Relaxed surfaces of CuTaO3 (C2/m)

Miller indices refer to the conventional cell with roughly a = 9.6 Å, b = 8.6 Å, c = 6.8 Å, beta = 90.2°. A slab's termination, or an adsorbate's site, needn't be the most stable one. Unless it was free, the lattice is the bulk crystal's, which may come from another functional.

A (001) slab with H added as an adsorbate (Cu16HO48Ta16, net moment 1 μB), relaxed in r2SCAN with the first 24 atoms held:
81
Lattice="6.3937 0 0 1.3974 12.7108 0 0 0 28.4235" pbc="T T F"
O 4.409 4.434 6.524
O 5.109 10.79 6.524
Cu 2.596 4.639 6.888
Cu 3.295 10.995 6.888
O 0.968 4.729 7.797
O 1.667 11.085 7.797
O 4.529 0.385 7.954
Ta 5.363 4.728 8.037
O 5.228 6.74 7.954
Ta 6.062 11.083 8.037
Cu 2.625 0.759 8.086
Cu 3.324 7.114 8.086
O 5.524 2.901 8.745
O 6.223 9.257 8.745
O 1.024 0.768 9.141
O 1.723 7.124 9.14
O 3.729 4.82 9.227
O 4.427 11.176 9.226
Ta 5.357 1.247 9.563
Ta 1.904 5.038 9.64
Ta 6.056 7.602 9.562
Ta 2.602 11.394 9.641
O 6.267 5.516 9.974
O 6.965 11.871 9.974
O 1.654 3.331 10.34
O 3.652 1.389 10.42
O 4.339 7.738 10.402
O 2.35 9.689 10.353
Ta 1.86 1.584 11.166
Ta 2.552 7.929 11.166
O 6.211 1.613 11.308
O 6.896 7.955 11.32
O 2.316 5.91 11.371
O 3.038 12.272 11.365
Cu 6.297 11.156 11.546
Cu 5.526 4.99 11.578
Cu 5.482 0.905 12.865
O 2.205 2.024 12.875
O 2.943 8.347 12.87
Cu 1.509 5.415 12.995
Cu 6.19 7.374 12.964
O 5.607 10.344 13.011
Cu 2.26 11.704 12.962
O 4.738 4.367 13.071
O 4.472 0.226 14.278
Cu 1.396 1.436 14.385
Cu 2.185 7.748 14.387
O 0.836 4.799 14.628
O 5.407 6.832 14.597
O 1.563 11.1 14.565
Ta 5.89 10.96 14.685
Ta 5.171 4.822 14.757
O 4.074 11.19 15.42
O 5.422 3.126 15.629
O 3.384 4.98 15.558
O 6.141 9.325 15.667
Ta 5.162 1.28 15.777
O 1.463 7.195 15.996
O 0.731 0.92 16.06
O 3.311 1.586 16.263
Ta 2.42 11.463 16.348
Ta 1.679 5.135 16.386
Ta 5.802 7.637 16.374
O 6.756 11.937 16.585
O 3.97 7.931 16.708
O 6.003 5.603 16.836
O 1.452 3.473 17.238
O 2.199 9.86 17.246
Ta 2.072 1.705 17.716
Cu 5.275 12.048 17.706
O 3.403 12.358 17.848
Cu 4.404 5.584 17.884
Ta 2.367 8.01 17.913
O 2.51 5.987 18
O 6.769 7.982 18.191
Cu 5.062 1.682 18.847
O 3.306 2.029 18.999
O 0.482 1.511 19.06
Cu 5.133 8.064 19.078
O 3.324 8.282 19.431
H 0.668 0.819 19.705

A (001) slab with H added as an adsorbate (Cu16HO48Ta16, net moment 1 μB), relaxed in r2SCAN with the first 24 atoms held:
81
Lattice="6.3937 0 0 1.3974 12.7108 0 0 0 28.4235" pbc="T T F"
O 4.409 4.434 6.524
O 5.109 10.79 6.524
Cu 2.596 4.639 6.888
Cu 3.295 10.995 6.888
O 0.968 4.729 7.797
O 1.667 11.085 7.797
O 4.529 0.385 7.954
Ta 5.363 4.728 8.037
O 5.228 6.74 7.954
Ta 6.062 11.083 8.037
Cu 2.625 0.759 8.086
Cu 3.324 7.114 8.086
O 5.524 2.901 8.745
O 6.223 9.257 8.745
O 1.024 0.768 9.141
O 1.723 7.124 9.14
O 3.729 4.82 9.227
O 4.427 11.176 9.226
Ta 5.357 1.247 9.563
Ta 1.904 5.038 9.64
Ta 6.056 7.602 9.562
Ta 2.602 11.394 9.641
O 6.267 5.516 9.974
O 6.965 11.871 9.974
O 1.648 3.333 10.337
O 3.642 1.388 10.397
O 4.335 7.732 10.4
O 2.343 9.686 10.359
Ta 1.859 1.578 11.16
Ta 2.55 7.93 11.158
O 6.204 1.614 11.311
O 6.883 7.925 11.34
O 2.318 5.9 11.375
O 3.024 12.271 11.365
Cu 5.535 4.9 11.547
Cu 6.223 11.32 11.564
Cu 5.511 0.973 12.919
O 2.263 2.039 12.85
O 4.687 4.066 12.901
O 2.949 8.326 12.868
Cu 1.508 5.343 12.978
Cu 6.195 7.243 12.962
O 5.414 10.674 13.03
Cu 2.22 11.73 12.974
Cu 1.507 1.376 14.335
Cu 2.161 7.7 14.353
O 4.712 0.454 14.524
Ta 5.223 4.642 14.519
O 0.843 4.69 14.616
O 5.443 6.671 14.616
O 1.516 11.079 14.575
Ta 5.862 11.164 14.707
O 3.508 4.93 15.421
O 5.376 3.015 15.53
O 4.085 11.342 15.481
O 6.006 9.388 15.553
O 0.775 0.818 15.924
O 1.432 7.105 15.936
Ta 5.156 1.302 16.276
Ta 1.856 5.055 16.277
Ta 5.85 7.706 16.253
Ta 2.377 11.455 16.333
O 3.32 1.458 16.682
O 4.014 7.746 16.714
O 6.708 11.927 16.757
O 1.595 3.409 17.087
O 2.245 9.756 17.095
O 6.049 5.555 17.186
Cu 4.224 5.458 17.811
Cu 5.091 11.886 17.796
Ta 1.705 1.605 17.856
Ta 2.394 7.992 17.873
H 6.491 5.691 18.041
O 2.394 5.925 17.988
O 3.193 12.287 17.957
O 6.081 1.64 18.09
O 6.755 8.018 18.084
Cu 4.458 1.772 18.999
Cu 5.146 8.28 18.996
O 2.647 1.941 19.371
O 3.331 8.34 19.383

A (001) slab with H added as an adsorbate (Cu16HO48Ta16, net moment 1 μB), relaxed in r2SCAN with the first 24 atoms held:
81
Lattice="6.3937 0 0 1.3974 12.7108 0 0 0 28.4235" pbc="T T F"
O 4.409 4.434 6.524
O 5.109 10.79 6.524
Cu 2.596 4.639 6.888
Cu 3.295 10.995 6.888
O 0.968 4.729 7.797
O 1.667 11.085 7.797
O 4.529 0.385 7.954
Ta 5.363 4.728 8.037
O 5.228 6.74 7.954
Ta 6.062 11.083 8.037
Cu 2.625 0.759 8.086
Cu 3.324 7.114 8.086
O 5.524 2.901 8.745
O 6.223 9.257 8.745
O 1.024 0.768 9.141
O 1.723 7.124 9.14
O 3.729 4.82 9.227
O 4.427 11.176 9.226
Ta 5.357 1.247 9.563
Ta 1.904 5.038 9.64
Ta 6.056 7.602 9.562
Ta 2.602 11.394 9.641
O 6.267 5.516 9.974
O 6.965 11.871 9.974
O 2.337 9.684 10.331
O 3.637 1.381 10.394
O 1.648 3.337 10.36
O 4.34 7.741 10.397
Ta 1.854 1.571 11.165
Ta 2.553 7.938 11.155
O 6.196 1.591 11.325
O 6.893 7.947 11.326
O 2.329 5.92 11.361
O 3.013 12.258 11.375
Cu 5.556 4.986 11.582
Cu 6.256 11.305 11.581
O 2.945 8.39 12.849
Cu 5.507 0.918 12.931
O 2.27 1.981 12.862
Cu 6.189 7.321 12.947
Cu 1.553 5.35 12.964
Cu 2.239 11.696 13.003
O 4.788 4.385 13.068
O 5.505 10.634 13.065
Cu 2.183 7.715 14.329
Cu 1.503 1.333 14.353
O 4.716 0.35 14.524
O 0.86 4.677 14.527
O 5.364 6.78 14.526
O 1.541 11.022 14.599
Ta 5.18 4.759 14.81
Ta 5.875 11.002 14.799
O 5.372 2.942 15.516
O 3.412 4.956 15.538
O 4.086 11.261 15.526
O 6.043 9.264 15.573
O 0.761 0.764 15.929
O 1.501 7.133 15.902
Ta 5.126 1.251 16.227
Ta 1.674 5.061 16.323
Ta 5.822 7.533 16.349
Ta 2.365 11.373 16.385
O 6.063 5.508 16.629
O 3.317 1.414 16.697
O 6.701 11.849 16.757
O 4.103 7.72 17.014
O 1.52 3.353 17.073
O 2.215 9.727 17.185
Cu 5.086 11.897 17.806
Ta 1.639 1.584 17.859
O 2.288 5.856 18.032
Ta 2.355 7.909 17.976
O 3.186 12.27 17.963
O 6.039 1.565 18.089
O 6.722 7.827 18.108
Cu 4.418 1.724 19.015
Cu 3.767 5.571 19.15
Cu 5.83 6.594 19.218
O 2.601 1.923 19.358
O 2.865 8.172 19.615
H 5.06 5.483 20.049

A (001) slab with H added as an adsorbate (Cu16HO48Ta16, net moment 1 μB), relaxed in r2SCAN with the first 24 atoms held:
81
Lattice="6.3937 0 0 1.3974 12.7108 0 0 0 28.4235" pbc="T T F"
O 4.409 4.434 6.524
O 5.109 10.79 6.524
Cu 2.596 4.639 6.888
Cu 3.295 10.995 6.888
O 0.968 4.729 7.797
O 1.667 11.085 7.797
O 4.529 0.385 7.954
Ta 5.363 4.728 8.037
O 5.228 6.74 7.954
Ta 6.062 11.083 8.037
Cu 2.625 0.759 8.086
Cu 3.324 7.114 8.086
O 5.524 2.901 8.745
O 6.223 9.257 8.745
O 1.024 0.768 9.141
O 1.723 7.124 9.14
O 3.729 4.82 9.227
O 4.427 11.176 9.226
Ta 5.357 1.247 9.563
Ta 1.904 5.038 9.64
Ta 6.056 7.602 9.562
Ta 2.602 11.394 9.641
O 6.267 5.516 9.974
O 6.965 11.871 9.974
O 1.644 3.331 10.343
O 3.639 1.385 10.396
O 4.34 7.739 10.398
O 2.349 9.689 10.351
Ta 1.854 1.578 11.159
Ta 2.556 7.932 11.164
O 6.195 1.594 11.326
O 6.898 7.956 11.321
O 2.324 5.911 11.368
O 3.025 12.268 11.369
Cu 5.535 4.967 11.568
Cu 6.248 11.288 11.568
Cu 5.489 0.934 12.933
O 2.267 2.018 12.854
Cu 6.217 7.315 12.941
O 2.963 8.357 12.863
Cu 1.542 5.365 12.986
Cu 2.241 11.725 12.986
O 4.763 4.335 13.058
O 5.493 10.618 13.056
Cu 1.512 1.364 14.344
Cu 2.216 7.719 14.367
O 4.673 0.392 14.544
O 0.864 4.717 14.604
O 5.438 6.776 14.562
O 1.557 11.082 14.597
Ta 5.884 11.088 14.75
Ta 5.201 4.753 14.752
O 5.407 2.988 15.535
O 3.422 4.931 15.536
O 4.102 11.264 15.516
O 6.107 9.341 15.594
O 0.828 0.816 15.967
O 1.5 7.151 15.966
Ta 5.163 1.286 16.252
Ta 5.862 7.638 16.295
Ta 1.703 5.082 16.359
Ta 2.385 11.387 16.372
O 4.042 7.828 16.739
O 6.039 5.544 16.784
O 6.744 11.888 16.764
O 3.424 1.524 16.881
O 1.521 3.421 17.203
O 2.244 9.733 17.175
Ta 1.619 1.569 17.754
Cu 4.436 5.534 17.832
Cu 5.131 11.874 17.807
Ta 2.4 7.923 17.92
O 2.534 5.914 17.988
O 3.233 12.267 17.959
O 6.036 1.544 18.134
O 6.793 7.931 18.148
Cu 5.16 8.04 19.05
Cu 4.477 1.62 19.11
O 3.347 8.235 19.437
O 2.661 1.833 19.532
H 2.322 1.56 20.388

A (001) slab with H added as an adsorbate (Cu16HO48Ta16, net moment 1 μB), relaxed in r2SCAN with the first 24 atoms held:
81
Lattice="6.3937 0 0 1.3974 12.7108 0 0 0 28.4235" pbc="T T F"
O 4.409 4.434 6.524
O 5.109 10.79 6.524
Cu 2.596 4.639 6.888
Cu 3.295 10.995 6.888
O 0.968 4.729 7.797
O 1.667 11.085 7.797
O 4.529 0.385 7.954
Ta 5.363 4.728 8.037
O 5.228 6.74 7.954
Ta 6.062 11.083 8.037
Cu 2.625 0.759 8.086
Cu 3.324 7.114 8.086
O 5.524 2.901 8.745
O 6.223 9.257 8.745
O 1.024 0.768 9.141
O 1.723 7.124 9.14
O 3.729 4.82 9.227
O 4.427 11.176 9.226
Ta 5.357 1.247 9.563
Ta 1.904 5.038 9.64
Ta 6.056 7.602 9.562
Ta 2.602 11.394 9.641
O 6.267 5.516 9.974
O 6.965 11.871 9.974
O 3.639 1.386 10.395
O 1.65 3.335 10.35
O 4.343 7.741 10.405
O 2.349 9.69 10.359
Ta 1.857 1.575 11.166
Ta 2.557 7.936 11.166
O 6.199 1.606 11.32
O 6.9 7.949 11.324
O 2.336 5.914 11.358
O 3.021 12.267 11.371
Cu 5.494 4.96 11.551
Cu 6.243 11.31 11.581
Cu 5.51 0.949 12.931
O 2.276 2.02 12.856
Cu 1.524 5.324 12.928
Cu 6.229 7.298 12.941
O 2.938 8.324 12.88
O 4.673 4.314 13.017
Cu 2.237 11.732 12.999
O 5.476 10.649 13.069
Cu 1.513 1.386 14.354
Cu 2.237 7.678 14.406
O 4.713 0.427 14.543
O 0.831 4.61 14.508
O 5.475 6.732 14.554
O 1.55 11.089 14.618
Ta 5.132 4.735 14.703
Ta 5.883 11.085 14.773
O 5.353 3.004 15.527
O 3.394 4.974 15.518
O 4.11 11.322 15.544
O 6.031 9.341 15.619
O 0.786 0.858 15.959
O 1.527 7.09 16.017
Ta 1.608 5.019 16.205
Ta 5.124 1.286 16.254
Ta 5.841 7.621 16.316
Ta 2.392 11.491 16.359
O 3.321 1.517 16.734
O 3.989 7.755 16.691
O 6.057 5.483 16.752
O 6.709 11.94 16.782
O 1.528 3.439 17.147
O 2.281 9.822 17.21
Cu 4.471 5.451 17.774
Ta 2.406 8.039 17.847
Cu 5.099 11.944 17.827
Ta 1.658 1.619 17.905
O 3.202 12.34 18.006
O 6.057 1.647 18.122
O 2.569 5.783 18.095
O 6.768 7.914 18.109
H 2.22 5.391 18.904
Cu 4.428 1.809 19.023
Cu 5.148 8.014 19.021
O 2.612 2.01 19.404
O 3.343 8.188 19.402
